Relaxed structures from a DFT study of the reaction Si-O + H2O → Si-OH + H-O of one molecule with one Si-O bond in organosilicate glass (SiCOH) with two methyl groups to three Si (modelled as Si27C18O45H54)

They can include metastable forms, forms that only their symmetry keeps from distorting, and reference structures, such as a clean host or a free molecule. Many lattices were held, and may come from another functional. Learned potentials proposed many of the starting structures, and made any amorphous part.

A cell of the film with the gas or its products, at a minimum along the reaction's path (18 C, 56 H, 46 O and 27 Si atoms), relaxed in r2SCAN+rVV10:
147
Lattice="12.0142 -0.9735 0.2358 -0.9962 12.2226 0.3549 0.2379 0.334 12.0871" pbc="T T T"
O 0.406 6.21 0.237
H 1.19 9.116 0.351
H 7.76 1.698 0.48
Si 1.874 5.588 0.509
H 3.347 1.736 0.594
O 4.174 8.767 0.916
Si 11.077 5.49 1.354
H 10.22 9.747 1.717
H -0.541 8.812 1.786
H 9.266 11.236 1.764
O 7.941 5.978 1.924
O 2.094 5.4 2.093
O 10.715 4.144 2.192
H 11.296 1.122 2.291
Si 4.632 8.507 2.431
C 9.817 10.52 2.378
H 9.572 1.405 2.522
C 11.31 6.884 2.53
O 5.77 7.362 2.469
H 10.654 11.056 2.83
Si 7.265 7.006 2.95
H 0.157 7.665 2.944
C 10.55 1.473 3.01
H 1.517 9.795 2.963
O 8.134 8.361 3.079
O 5.189 9.89 3.062
H 10.436 6.987 3.18
H 3.334 2.896 3.349
O 3.377 8.005 3.319
H 7.188 3.691 3.37
H 0.562 11.211 3.422
Si 10.909 3.205 3.508
Si 1.92 4.911 3.632
H 7.476 1.962 3.653
Si 8.731 9.76 3.656
C 1.385 10.564 3.73
H 2.301 11.166 3.75
O 0.425 4.315 3.815
H 10.549 0.795 3.868
H 1.087 2.039 3.936
H 4.231 4.311 3.921
H 5.707 0.293 3.984
C 3.292 3.753 4.027
O 7.477 10.737 4.044
C 7.228 2.912 4.138
O 7.209 6.219 4.348
Si 5.929 10.391 4.428
H 0.656 0.407 4.469
H 6.231 2.812 4.578
O 2.044 6.2 4.627
C 1.236 1.302 4.722
O 9.913 3.683 4.699
H 2.29 1.014 4.753
Si 2.998 7.481 4.807
O 9.563 9.469 5.023
H 3.231 3.389 5.056
C 5.03 11.829 5.129
Si 8.491 3.33 5.414
O -0.343 8.97 5.376
Si 1.079 9.764 5.364
H 6.638 0.168 5.486
O 5.964 9.151 5.493
O 4.342 7.092 5.635
O 2.246 8.652 5.623
H 4.134 11.477 5.655
Si 7.865 6.194 5.828
O 9.28 6.959 5.796
Si 10.133 8.312 6.006
O 8.054 4.658 6.269
Si 0.618 1.84 6.366
Si 5.501 7.917 6.423
O 11.026 1.07 6.501
O 8.633 2.107 6.468
H 7.836 11.176 6.511
O 1.107 10.833 6.575
H 4.878 4.857 6.787
O 6.764 6.948 6.753
O 1.296 3.212 6.936
Si 9.576 1.023 7.236
H 5.746 3.383 7.222
O 0.944 0.664 7.438
H 1.312 6.352 7.351
H 4.009 3.511 7.541
C 4.952 4.067 7.539
H 2.929 5.677 7.54
O 10.059 8.835 7.521
C 7.859 11.56 7.534
H 3.999 0.395 7.801
O 4.957 8.41 7.863
H 6.845 11.526 7.947
C 1.948 5.757 8.013
Si 0.817 11.535 8.024
H 8.483 10.872 8.114
Si 1.212 4.101 8.303
H 11.182 6.21 8.362
O 9.738 1.45 8.799
H 7.782 6.239 8.825
C 2.44 11.926 8.794
O 8.745 6.301 8.877
H 0.532 7.956 8.942
H 3.046 11.024 8.932
O 11.669 3.264 8.997
H 9.062 5.388 8.96
H 2.064 6.304 8.956
Si 10.698 8.542 9.002
O -0.08 10.575 8.966
Si 5.388 4.676 9.231
C 11.459 6.875 9.184
Si 5.475 7.913 9.326
H 3.296 0.184 9.41
O 5.467 6.297 9.374
O 2.015 3.293 9.481
O 6.976 8.464 9.535
O 6.854 4.059 9.569
Si 10.467 2.512 9.79
H 11.169 6.386 10.118
O 9.561 8.96 10.076
O 9.365 3.653 10.18
O 4.36 4.139 10.367
O 4.493 8.558 10.425
Si 8.07 8.843 10.685
H 1.443 9.221 10.686
H 7.651 11.251 10.724
Si 2.941 3.488 10.802
Si 7.859 3.741 10.801
H 11.774 0.841 11.009
H 7.419 1.326 11.045
H 3.942 1.261 11.153
C 11.078 1.638 11.29
H 2.317 10.578 11.409
C 2.051 9.525 11.541
C 7.601 10.442 11.462
C 3.207 1.885 11.67
C 7.364 2.208 11.691
Si 3.56 8.502 11.747
H 10.247 1.181 11.837
H 2.276 1.315 11.76
O 2.209 4.506 11.839
O 7.802 5.006 11.81
O 8.04 7.66 11.8
H 6.584 10.402 11.867
H 6.331 2.306 12.042
H 11.595 2.332 11.961
O 3.228 6.935 12.026
O 10.156 6.118 12.338
H 8.285 10.692 12.278
Si 8.549 6.279 12.436

A cell of the film with the gas or its products, at a minimum along the reaction's path (18 C, 56 H, 46 O and 27 Si atoms), relaxed in r2SCAN+rVV10:
147
Lattice="12.0142 -0.9735 0.2358 -0.9962 12.2226 0.3549 0.2379 0.334 12.0871" pbc="T T T"
H 6.992 2.042 0.346
O 0.492 6.2 0.418
O 9.894 5.469 0.541
Si 2.035 5.74 0.608
Si 8.374 6.025 0.557
H 1.258 8.995 0.826
H -0.044 1.823 1.059
O 4.289 8.614 1.095
H 1.529 2.493 1.481
Si 11.137 5.136 1.542
H 9.719 9.688 1.477
C 0.573 2.163 1.893
O 11.013 3.598 2.068
O 7.87 6.016 2.096
H 9.759 11.345 2.107
O 2.457 5.803 2.167
C 9.897 10.294 2.371
H 0.757 1.31 2.55
H 11.078 7.36 2.604
Si 4.683 8.546 2.643
H 10.943 10.156 2.663
H 3.637 2.999 2.93
C 11.191 6.325 2.948
O 5.741 7.346 2.888
O 5.281 9.991 3.048
Si 11.775 2.549 3.066
H 1.421 10.005 3.135
H 7.812 2.115 3.216
H 8.3 3.818 3.2
Si 7.271 6.972 3.239
H 0.128 7.224 3.252
O 8.113 8.337 3.357
H 5.942 0.648 3.606
H 4.686 4.242 3.635
Si 2.365 5.002 3.586
O 3.409 8.254 3.588
C 3.709 3.752 3.722
O 0.886 4.346 3.691
H 10.403 6.119 3.68
Si 8.748 9.793 3.717
H 0.889 11.551 3.824
C 8.048 2.977 3.851
O 7.554 10.879 3.936
C 1.542 10.688 3.981
H 2.577 11.044 3.966
O 10.682 1.928 4.08
Si 5.993 10.676 4.348
H 7.15 3.247 4.415
C 6.167 0.019 4.472
O 7.326 6.143 4.631
H 1.188 2.277 4.749
H 3.675 3.238 4.688
H 0.607 0.602 4.811
O 2.521 6.103 4.777
H 5.225 -0.198 4.988
Si 9.457 2.559 4.961
Si 3.111 7.579 5.03
H 6.807 0.589 5.152
O 9.493 9.648 5.153
H 2.276 0.986 5.284
C 1.243 1.342 5.306
O -0.379 9.194 5.439
Si 1.114 9.814 5.545
O 5.909 9.616 5.588
O 10.122 3.83 5.738
O 2.091 8.543 5.811
O 4.447 7.472 5.944
O 8.958 1.424 6.019
O 9.348 7.109 5.997
Si 7.885 6.447 6.123
Si 10.123 8.521 6.121
H 9.547 4.263 6.394
H 5.244 5.062 6.589
Si 5.591 8.413 6.602
H 0.531 6.15 6.659
O 1.185 10.803 6.82
O 6.897 7.492 6.858
Si 0.658 1.623 7.022
O 7.997 5.067 6.961
H 7.806 10.704 7.02
H 3.661 4.544 7.166
H 5.039 3.452 7.298
H 2.172 6.025 7.306
O 11.066 0.524 7.37
Si 9.455 0.705 7.389
C 4.733 4.502 7.375
O 1.141 3.098 7.514
C 1.113 5.986 7.57
O 10.041 9.095 7.622
H 7.613 4.944 7.851
C 7.597 11.323 7.897
O 1.306 0.518 8.032
H 6.513 11.455 7.978
O 5.189 8.973 8.067
H 0.928 6.811 8.265
Si 0.697 4.402 8.384
Si 0.981 11.261 8.373
H 10.822 6.308 8.465
H 3.249 12.047 8.567
O 9.088 1.664 8.663
H 7.951 10.774 8.77
O 11.12 3.359 8.919
Si 5.109 5.081 9.081
Si 10.479 8.658 9.134
O -0.029 10.222 9.137
H 3.154 10.362 9.076
C 2.646 11.327 9.135
O 4.99 6.682 9.288
C 10.397 6.83 9.327
O 6.66 4.659 9.436
H 9.348 6.516 9.396
Si 5.426 8.221 9.497
Si 9.938 2.581 9.705
O 1.49 4.325 9.805
H 2.861 1.565 9.924
O 6.968 8.325 9.981
O 4.141 4.328 10.131
H 10.906 6.47 10.227
O 9.425 9.372 10.15
H 2.637 11.648 10.177
O 8.937 3.722 10.271
O 4.467 8.954 10.571
H 11.265 0.774 10.729
Si 2.715 3.834 10.732
Si 7.471 4.151 10.774
C 2.737 2.009 10.916
H 6.334 1.974 10.954
Si 8.081 8.985 10.986
H 7.117 11.229 11.042
C 10.621 1.583 11.095
H 1.403 9.606 11.17
H 1.799 1.628 11.331
H 3.56 1.671 11.553
C 6.592 2.786 11.642
H 9.823 1.134 11.696
H 11.213 2.235 11.746
O 7.641 5.42 11.772
C 7.418 10.494 11.797
O 3.204 7.082 11.853
Si 3.576 8.663 11.896
C 2.059 9.688 12.042
H 5.67 3.15 12.106
O 8.521 7.872 12.092
O 2.52 4.563 12.179
H 2.29 10.744 12.211
H 6.544 10.269 12.414
H 8.176 10.962 12.432

A cell of the film after the reaction (18 C, 56 H, 46 O and 27 Si atoms), relaxed in r2SCAN+rVV10:
147
Lattice="12.0142 -0.9735 0.2358 -0.9962 12.2226 0.3549 0.2379 0.334 12.0871" pbc="T T T"
H 7.11 2.026 0.309
O 0.493 6.147 0.415
O 9.901 5.484 0.541
Si 2.041 5.707 0.62
Si 8.379 6.034 0.559
H 1.205 8.959 0.787
O 4.243 8.64 1.094
H 11.876 0.834 1.34
H 1.442 2.512 1.444
Si 11.139 5.14 1.545
H 9.751 9.606 1.496
C 0.512 2.172 1.903
H 9.633 11.305 1.987
O 10.971 3.618 2.103
O 7.875 6.026 2.098
O 2.446 5.776 2.183
C 9.855 10.296 2.341
H 0.74 1.334 2.565
H 11.109 7.387 2.561
Si 4.66 8.545 2.634
H 10.901 10.277 2.66
O 5.718 7.338 2.848
C 11.222 6.359 2.924
H 3.56 2.942 3.017
Si 11.733 2.559 3.091
H 1.377 9.976 3.115
O 5.27 9.981 3.053
H 7.777 2.125 3.249
H 8.265 3.827 3.203
Si 7.244 6.977 3.227
H 0.167 7.265 3.215
O 8.072 8.35 3.359
H 5.924 0.65 3.572
H 4.651 4.198 3.635
Si 2.339 4.991 3.611
O 3.392 8.245 3.585
O 0.854 4.345 3.71
H 10.444 6.171 3.671
Si 8.725 9.8 3.706
C 3.669 3.73 3.77
H 0.851 11.529 3.794
C 8.013 2.997 3.868
O 7.534 10.887 3.949
H 2.54 11.024 3.926
C 1.505 10.669 3.953
O 10.642 1.938 4.108
Si 5.97 10.682 4.349
C 6.137 0.029 4.447
H 7.116 3.276 4.43
O 7.281 6.152 4.622
H 1.196 2.264 4.712
H 0.622 0.586 4.795
H 3.651 3.262 4.759
O 2.495 6.106 4.789
H 5.187 -0.185 4.951
Si 9.425 2.595 4.982
Si 3.094 7.58 5.032
H 6.764 0.606 5.133
O 9.498 9.649 5.126
H 2.289 0.984 5.263
C 1.254 1.336 5.28
O -0.394 9.171 5.437
Si 1.091 9.81 5.531
O 5.877 9.639 5.603
O 10.107 3.878 5.725
O 2.082 8.554 5.811
O 4.435 7.477 5.938
O 9.32 7.111 5.967
O 8.92 1.492 6.069
Si 7.856 6.455 6.108
Si 10.105 8.516 6.101
H 9.544 4.316 6.388
H 5.106 5.157 6.595
Si 5.571 8.422 6.604
H 0.656 6.202 6.749
O 1.152 10.817 6.792
O 7.968 5.077 6.948
O 6.883 7.509 6.851
Si 0.668 1.638 6.99
H 7.791 10.753 7.014
H 5.265 3.511 7.226
H 3.692 4.319 7.233
O 11.073 0.556 7.33
Si 9.464 0.741 7.405
C 4.766 4.476 7.378
H 2.286 6.03 7.417
O 1.167 3.114 7.464
O 10.014 9.092 7.601
C 1.221 5.995 7.662
H 7.605 4.962 7.849
C 7.603 11.358 7.905
O 1.306 0.537 8.013
H 6.522 11.493 8.01
O 5.166 8.964 8.075
Si 0.964 11.271 8.347
Si 0.759 4.385 8.398
H 1.029 6.793 8.386
H 10.874 6.321 8.452
H 3.251 12.014 8.54
O 9.137 1.675 8.707
H 7.973 10.792 8.762
O 11.179 3.37 8.921
H 3.12 10.323 9.016
Si 5.129 5.062 9.086
Si 10.463 8.661 9.111
O -0.054 10.243 9.114
C 2.635 11.298 9.098
H 9.368 6.497 9.34
O 4.979 6.663 9.286
C 10.412 6.833 9.302
O 6.688 4.67 9.436
Si 5.408 8.203 9.499
Si 9.988 2.621 9.721
O 1.536 4.212 9.818
H 2.996 1.494 10.018
O 6.949 8.309 9.983
O 9.403 9.365 10.129
H 2.642 11.595 10.147
O 8.994 3.789 10.244
O 4.184 4.296 10.15
H 10.901 6.482 10.216
O 4.444 8.932 10.571
H 11.311 0.848 10.799
Si 2.769 3.78 10.762
Si 7.517 4.163 10.762
H 6.465 1.942 10.914
C 2.832 1.961 10.993
Si 8.066 8.98 10.975
H 7.115 11.23 11.022
C 10.652 1.655 11.141
H 1.37 9.546 11.126
H 1.89 1.571 11.391
C 6.692 2.755 11.612
H 9.845 1.206 11.732
H 3.643 1.658 11.663
H 11.225 2.321 11.794
O 7.65 5.42 11.779
C 7.399 10.491 11.78
O 3.206 7.059 11.873
Si 3.549 8.647 11.893
C 2.013 9.648 12.005
H 5.76 3.077 12.084
O 8.52 7.878 12.088
O 2.55 4.535 12.192
H 2.225 10.71 12.163
H 6.513 10.267 12.38
H 8.149 10.952 12.43

A cell of the film after the gas was taken out (18 C, 54 H, 45 O and 27 Si atoms), relaxed in r2SCAN+rVV10:
144
Lattice="12.0142 -0.9735 0.2358 -0.9962 12.2226 0.3549 0.2379 0.334 12.0871" pbc="T T T"
H 6.129 2.815 0.326
O 0.545 6.102 0.325
H 3.589 1.631 0.547
Si 2.034 5.516 0.561
H 7.808 2.516 0.805
O 4.13 8.759 0.931
Si 11.22 5.434 1.43
H 9.97 9.717 1.371
H 9.261 11.319 1.616
O 7.961 6.015 1.795
H -0.447 8.743 1.953
O 2.313 5.383 2.143
C 9.767 10.493 2.118
O 10.774 4.08 2.217
H 11.41 1.025 2.398
O 5.781 7.338 2.41
C -0.549 7.758 2.419
Si 4.641 8.484 2.426
H 10.723 10.872 2.489
H 9.686 1.351 2.575
Si 7.287 7.001 2.87
H 1.582 9.789 2.925
H 0.338 7.576 3.036
O 8.132 8.363 3.018
O 5.219 9.866 3.036
C 10.653 1.415 3.085
H 3.366 2.749 3.346
H 10.608 6.818 3.336
H 7.373 3.675 3.372
O 3.429 7.974 3.364
H 0.711 11.245 3.435
Si 11.028 3.157 3.538
Si 8.752 9.791 3.483
H 7.649 1.953 3.702
Si 2.081 4.838 3.656
C 1.505 10.546 3.71
H 2.449 11.101 3.725
O 0.562 4.289 3.782
H 5.766 0.317 3.865
H 4.353 4.096 3.941
O 7.516 10.768 3.925
H 10.616 0.763 3.964
C 3.38 3.597 4.038
H 1.079 2.013 4.093
C 7.398 2.915 4.159
O 7.266 6.197 4.263
Si 5.985 10.417 4.367
H 0.615 0.356 4.511
H 6.392 2.829 4.582
C 6.081 -0.349 4.675
O 2.237 6.086 4.696
H 2.263 0.914 4.832
C 1.214 1.219 4.825
O 10.081 3.659 4.758
O 9.674 9.542 4.798
Si 3.088 7.441 4.856
H 3.293 3.221 5.06
Si 1.17 9.758 5.344
H 6.69 0.23 5.375
O -0.299 9.061 5.38
Si 8.635 3.361 5.452
O 6.054 9.218 5.477
O 2.246 8.572 5.633
H 4.187 11.539 5.563
Si 7.942 6.238 5.735
O 9.334 7.051 5.674
O 4.44 7.163 5.711
Si 10.158 8.427 5.863
O 8.194 4.732 6.232
Si 5.63 7.995 6.443
Si 0.631 1.697 6.5
O 1.282 10.841 6.539
H 7.775 11.256 6.51
O 8.737 2.181 6.551
O 11.042 0.948 6.684
H 4.941 4.874 6.742
O 6.891 7.004 6.698
O 1.343 3.06 7.051
H 5.742 3.357 7.173
Si 9.558 1.017 7.342
H 1.205 6.18 7.273
O 9.954 9.026 7.344
O 0.969 0.486 7.539
H 4.012 3.565 7.484
C 4.979 4.076 7.49
C 7.724 11.615 7.543
H 2.858 5.752 7.718
O 5.181 8.515 7.904
H 6.674 11.648 7.853
H 3.999 0.258 8.041
Si 0.878 11.364 8.033
C 1.818 5.714 8.052
H 8.243 10.874 8.158
H 11.117 6.34 8.253
Si 1.219 4.006 8.379
Si 10.492 8.633 8.842
O -0.026 10.235 8.783
O 9.663 1.41 8.918
C 2.432 11.72 8.942
H 1.725 6.322 8.96
H 9.516 6.388 8.992
C 10.528 6.809 9.05
H 3.061 10.829 9.043
O 11.676 3.118 9.06
Si 5.433 4.685 9.175
O 5.363 6.302 9.319
Si 5.555 7.896 9.369
O 6.931 4.146 9.496
O 2.059 3.268 9.57
O 7.078 8.286 9.735
Si 10.436 2.474 9.88
O 9.485 9.372 9.882
H 2.218 12.116 9.936
H 10.96 6.5 10.007
O 9.42 3.683 10.24
O 4.457 4.08 10.329
O 4.555 8.581 10.436
H 1.479 9.095 10.601
H 7.156 11.307 10.551
Si 8.122 9.065 10.713
Si 3.065 3.428 10.833
Si 7.937 4.06 10.761
H 4.061 1.186 11.068
H 11.626 0.756 11.172
C 11.01 1.629 11.412
O 7.987 5.564 11.378
C 7.408 10.623 11.368
C 2.02 9.377 11.508
H 2.211 10.453 11.471
C 3.373 1.806 11.65
H 7.288 1.846 11.64
Si 3.59 8.455 11.732
H 2.442 1.248 11.796
O 2.387 4.413 11.938
O 8.525 8.073 11.944
H 6.501 10.427 11.949
H 10.153 1.291 12.005
H 11.6 2.314 12.03
C 7.356 2.864 12.04
O 3.342 6.87 12.004
H 8.129 11.134 12.014
O 10.34 6.174 12.413
Si 8.768 6.539 12.376
H 1.362 9.187 12.363

A cell of the film with the gas or its products, at a minimum along the reaction's path (18 C, 56 H, 46 O and 27 Si atoms), relaxed in r2SCAN+rVV10:
147
Lattice="12.1381 -0.1756 0.0355 -0.1779 12.2876 0.3125 0.0369 0.3095 12.2571" pbc="T T T"
H 10.842 5.17 0.239
H 9.274 3.128 0.528
C 4.378 10.486 0.562
C 9.821 2.199 0.7
H 3.891 9.508 0.659
O 1.914 11.815 0.651
H 9.094 1.391 0.833
Si 10.658 9.329 0.888
O 4.157 0.985 0.97
O 7.122 4.493 0.985
H 5.385 10.414 0.981
O 4.725 6.826 1.114
Si 5.538 1.772 1.194
C 11.359 5.225 1.201
H 8.535 10.531 1.165
O 11.651 10.599 1.166
H 12.01 4.35 1.272
H 8.308 8.776 1.25
Si 0.174 6.954 1.363
Si 3.35 11.766 1.384
C 8.971 9.6 1.54
H 10.364 2.308 1.645
O 11.283 8.017 1.6
O 6.696 0.737 1.678
H 10.601 5.157 1.99
O 5.438 2.974 2.285
Si 6.553 4.169 2.5
H 8.968 9.652 2.632
O 1.105 6.799 2.682
Si 5.007 6.812 2.696
O 3.15 11.504 2.979
O 5.801 5.47 3.107
O 5.913 8.1 3.085
O 6.471 10.674 3.132
O 8.728 -0.011 3.16
H 8.477 2.822 3.237
O 2.199 9.103 3.332
Si 6.941 12.214 3.328
H 11.619 12.058 3.426
O 3.615 6.856 3.51
C 7.91 3.674 3.624
Si 2.149 7.516 3.672
H 8.605 4.508 3.773
H 11.131 10.414 3.816
H 1.278 1.151 3.892
Si 5.934 9.421 4.01
H 1.067 2.902 4.117
Si 2.991 10.318 4.058
C 11.191 11.432 4.213
O 6.421 0.559 4.328
H 2.667 2.166 4.283
H 10.942 6.005 4.253
C 1.599 2.014 4.479
O 4.442 9.758 4.529
H 7.514 3.388 4.603
H 10.838 7.725 4.653
Si 9.547 12.025 4.753
C 10.951 6.722 5.08
H 11.886 11.406 5.059
O 9.796 1.156 5.233
O 1.663 7.333 5.194
O 6.896 9.202 5.286
O 2.226 10.831 5.379
H 10.08 6.526 5.713
O 8.882 10.888 5.708
O 4.35 0.084 5.861
Si 5.939 0.368 5.884
H 10.293 4.123 5.866
Si 0.372 6.784 6.018
Si 1.327 1.803 6.289
H 5.787 2.747 6.428
O 0.703 5.238 6.415
Si 7.593 10.186 6.4
Si 10.302 1.808 6.637
C 9.867 3.591 6.72
H 8.787 3.762 6.729
H 3.826 5.531 6.737
Si 2.849 11.586 6.703
O 11.903 1.619 6.756
O 6.526 11.347 6.814
O 1.952 0.416 6.867
C 6.267 1.871 6.879
H 7.336 2.061 6.994
O 2.063 3.041 7.054
O 0.25 7.696 7.351
Si 1.714 4.558 7.503
H 8.909 8.488 7.485
H 10.296 4.027 7.629
C 3.278 5.515 7.686
H 3.838 9.58 7.672
O 9.569 0.994 7.836
C 8.102 9.15 7.818
H 5.834 1.721 7.876
H 3.079 6.55 7.981
C 3.226 10.405 8.053
H 7.269 8.528 8.157
H 3.929 5.067 8.446
H 2.308 9.983 8.475
H 8.475 9.736 8.661
O 0.858 4.504 8.891
Si -0.04 7.911 8.924
H 3.782 10.899 8.857
H 9.753 6.986 8.96
O 11.858 9.334 9.172
Si 9.543 0.401 9.339
H 7.196 4.131 9.481
H 10.846 5.682 9.464
C 10.649 6.756 9.544
H 7.046 11.837 9.508
O 1.311 7.501 9.731
O 10.182 11.28 9.651
H 3.8 0.899 9.849
C 7.815 0.147 9.896
O 4.745 0.696 9.889
H 1.974 1.82 9.933
H 7.317 1.117 9.993
H 3.283 3.025 10.01
H 6.329 7.713 9.979
O 10.287 1.45 10.329
H 8.156 5.363 10.312
Si 11.302 10.329 10.303
Si 1.117 4.037 10.426
C 7.713 4.368 10.419
H 5.095 1.335 10.531
C 2.357 2.686 10.489
H 8.525 3.645 10.54
H 10.428 6.996 10.59
O 0.356 11.416 10.912
C 6.228 7.929 11.046
O 11.823 3.426 11.089
Si 1.905 6.921 11.108
O 3.486 7.223 11.098
H 5.993 8.992 11.154
H 7.601 11.948 11.19
O 1.652 5.33 11.252
H 2.589 2.38 11.512
O 5.24 5.289 11.507
H 7.2 7.745 11.518
O 10.65 9.448 11.515
Si 11.033 2.104 11.607
Si 6.515 4.317 11.809
Si 4.912 6.873 11.776
H 4.493 11.035 11.752
O 5.99 2.766 12.023
O 12.146 1.063 12.174
O 1.177 7.642 12.36
Si 0.436 12.038 12.42

A cell of the film with the gas or its products, at a minimum along the reaction's path (18 C, 56 H, 46 O and 27 Si atoms), relaxed in r2SCAN+rVV10:
147
Lattice="12.1381 -0.1756 0.0355 -0.1779 12.2876 0.3125 0.0369 0.3095 12.2571" pbc="T T T"
H 10.884 5.123 0.286
H 9.322 3.128 0.632
H 4.055 9.651 0.615
C 4.497 10.654 0.567
C 9.899 2.22 0.824
O 1.972 11.846 0.762
H 9.196 1.401 1.012
O 7.165 4.593 1.02
Si 10.68 9.355 0.99
H 5.508 10.603 0.98
O 4.18 1.082 1.129
C 11.415 5.193 1.239
O 4.715 6.809 1.164
Si 5.59 1.841 1.296
H -0.046 4.513 1.265
H 8.286 8.982 1.317
O 11.751 10.556 1.296
Si 0.19 6.947 1.378
H 8.685 10.702 1.46
Si 3.421 11.84 1.472
O 11.26 7.979 1.613
H 10.47 2.38 1.745
C 9.026 9.691 1.704
O 6.716 0.776 1.801
H 10.673 5.106 2.04
O 5.529 3.057 2.38
Si 6.637 4.266 2.545
O 1.132 6.829 2.695
Si 5.011 6.846 2.743
H 9.027 9.603 2.794
O 3.264 11.477 3.049
O 5.845 8.192 3.087
Si 7.05 -0.005 3.184
H 8.578 2.916 3.203
O 5.885 5.558 3.175
O 6.42 10.742 3.305
O 8.648 0.04 3.43
O 2.25 9.098 3.402
C 8.055 3.789 3.605
O 3.624 6.829 3.574
H 8.769 4.617 3.671
Si 2.163 7.509 3.723
H 11.383 11.521 3.794
H 0.24 1.368 4.085
H 1.894 1.996 4.12
Si 5.919 9.434 4.118
Si 3.027 10.314 4.139
H 11.022 5.89 4.29
O 6.286 0.685 4.425
H 0.53 3.096 4.364
H 10.669 10.072 4.485
C 0.9 2.086 4.576
H 7.734 3.544 4.619
H 10.838 7.624 4.557
O 4.444 9.749 4.705
C 10.89 11.126 4.687
H 4.656 3.241 4.919
C 10.957 6.662 5.065
Si 9.333 12.013 5.099
O 1.642 7.308 5.234
O 6.936 9.084 5.316
O 2.196 10.864 5.402
O 9.748 1.175 5.49
H 11.606 11.15 5.516
H 10.057 6.474 5.657
Si 5.534 1.119 5.803
C 5.166 2.917 5.832
O 4.175 0.266 5.936
H 6.057 3.539 5.96
H 10.037 4.165 6.116
Si 0.34 6.792 6.067
O 8.421 11.117 6.1
Si 1.019 1.837 6.399
O 0.633 5.254 6.512
Si 7.615 9.801 6.627
H 4.498 3.112 6.676
H 3.763 5.531 6.687
Si 2.704 11.69 6.727
O 1.681 0.418 6.809
Si 10.114 1.857 6.921
H 8.518 3.74 6.931
H 9.648 8.425 6.874
O 1.959 3.022 7.011
C 9.606 3.621 6.961
O 6.426 0.669 7.113
H 7.364 0.888 7.24
O 11.707 1.715 7.179
O 0.192 7.73 7.385
C 8.733 8.6 7.446
Si 1.684 4.534 7.535
H 8.224 7.641 7.589
C 3.263 5.473 7.66
O 6.474 10.266 7.683
H 6.244 11.219 7.681
H 9.976 4.085 7.882
H 3.89 9.883 7.872
H 3.075 6.496 8.003
O 9.272 1.029 8.058
C 3.09 10.582 8.131
H 3.954 5.006 8.372
H 9.02 8.989 8.428
H 2.203 10.015 8.428
O 0.907 4.443 8.959
H 9.823 6.804 9.045
Si -0.027 7.894 8.983
H 3.418 11.164 9
O 11.859 9.306 9.29
Si 9.493 0.355 9.532
H 7.238 4.109 9.544
H 10.993 5.637 9.686
C 10.718 6.697 9.662
O 1.358 7.47 9.726
O 10.284 11.344 9.671
H 7.202 11.398 9.924
H 2.152 1.771 10.034
H 6.297 7.896 10.045
H 3.413 3.012 10.152
H 7.196 0.732 10.317
H 8.173 5.39 10.329
Si 11.332 10.35 10.391
O 10.237 1.451 10.467
Si 1.196 3.985 10.49
C 7.754 4.388 10.47
C 7.689 12.158 10.545
C 2.468 2.664 10.585
H 8.582 3.688 10.612
H 10.46 7.014 10.679
O 0.418 11.377 11.024
Si 1.929 6.907 11.126
O 3.505 7.233 11.139
C 6.243 7.981 11.135
O 11.901 3.363 11.153
O 1.692 5.316 11.29
H 6.045 9.031 11.373
O 5.277 5.314 11.531
H 7.226 7.724 11.548
H 7.816 11.737 11.549
H 2.67 2.376 11.621
O 10.596 9.552 11.612
Si 11.069 2.086 11.707
Si 4.931 6.89 11.822
H 4.6 11.245 11.767
Si 6.558 4.358 11.862
O 6.063 2.815 12.132
O 12.15 1.01 12.262
O 1.164 7.639 12.354
Si 0.498 12.011 12.528
